Relaxed surfaces of Nb2HfRe (Fm-3m)

Miller indices refer to the conventional cell with roughly a = 6.6 Å. A slab's termination, or an adsorbate's site, needn't be the most stable one. Unless it was free, the lattice is the bulk crystal's, which may come from another functional.

A (110) slab (4 Hf, 8 Nb and 4 Re atoms), relaxed in RPBE:
16
Lattice="4.6722 0 0 0 6.6075 0 0 0 22.0083" pbc="T T F"
Hf 0 0 7.348
Nb 2.336 1.701 7.563
Nb 2.336 4.906 7.563
Re 0 3.304 7.806
Re 2.336 0 9.737
Nb 0 1.629 9.812
Nb 0 4.978 9.812
Hf 2.336 3.304 9.891
Hf 0 0 12.117
Nb 2.336 1.674 12.197
Nb 2.336 4.933 12.197
Re 0 3.304 12.272
Re 2.336 0 14.202
Nb 0 1.602 14.445
Nb 0 5.005 14.445
Hf 2.336 3.304 14.66

A (110) slab with H added as an adsorbate (1 H, 8 Hf, 16 Nb and 8 Re atoms), relaxed in RPBE with the first 16 atoms held:
33
Lattice="4.6722 6.6075 0 -4.6722 6.6075 0 0 0 22.0083" pbc="T T F"
Hf 0 0 6.098
Hf 0 6.608 6.098
Nb -2.336 4.906 6.313
Nb 2.336 4.906 6.313
Nb -2.336 8.309 6.313
Nb 2.336 8.309 6.313
Re 0 3.304 6.556
Re 0 9.911 6.556
Re -2.336 6.608 8.487
Re 2.336 6.608 8.487
Nb 0 1.629 8.562
Hf -2.336 3.304 8.641
Hf 2.336 3.304 8.641
Nb 0 4.978 8.562
Nb 0 8.237 8.562
Nb 0 11.586 8.562
Nb 2.336 4.926 10.949
Hf -0.002 6.608 10.877
Hf 4.657 6.608 10.864
Nb 2.336 8.289 10.949
Re 0.012 3.298 11.013
Nb -2.348 4.941 10.955
Nb -2.348 8.274 10.955
Re 0.012 9.917 11.013
Re 2.355 6.608 12.947
Re -2.396 6.608 13.002
Nb 0.013 1.604 13.196
Nb 0.021 4.985 13.192
Nb 0.021 8.23 13.192
Nb 0.013 11.611 13.196
Hf -2.33 3.313 13.406
Hf -2.33 9.902 13.406
H -0.957 6.608 14.165

A (110) slab with H added as an adsorbate (1 H, 8 Hf, 16 Nb and 8 Re atoms), relaxed in RPBE with the first 16 atoms held:
33
Lattice="4.6722 6.6075 0 -4.6722 6.6075 0 0 0 22.0083" pbc="T T F"
Hf 0 0 6.098
Hf 0 6.608 6.098
Nb -2.336 4.906 6.313
Nb 2.336 4.906 6.313
Nb -2.336 8.309 6.313
Nb 2.336 8.309 6.313
Re 0 3.304 6.556
Re 0 9.911 6.556
Re -2.336 6.608 8.487
Re 2.336 6.608 8.487
Nb 0 1.629 8.562
Hf -2.336 3.304 8.641
Hf 2.336 3.304 8.641
Nb 0 4.978 8.562
Nb 0 8.237 8.562
Nb 0 11.586 8.562
Nb -2.331 4.933 10.946
Nb 2.331 4.933 10.946
Hf 0 6.615 10.863
Nb -2.342 8.282 10.946
Nb 2.342 8.282 10.946
Hf 0 13.208 10.863
Re 0 3.304 11.02
Re 0 9.911 11.031
Re -2.336 6.608 12.95
Re 2.336 6.608 12.95
Nb 0 1.608 13.231
Nb 0 4.999 13.231
Nb 0 8.201 13.199
Nb 0 11.621 13.198
Hf -2.327 9.911 13.388
Hf 2.327 9.911 13.388
H 0 3.304 14.368
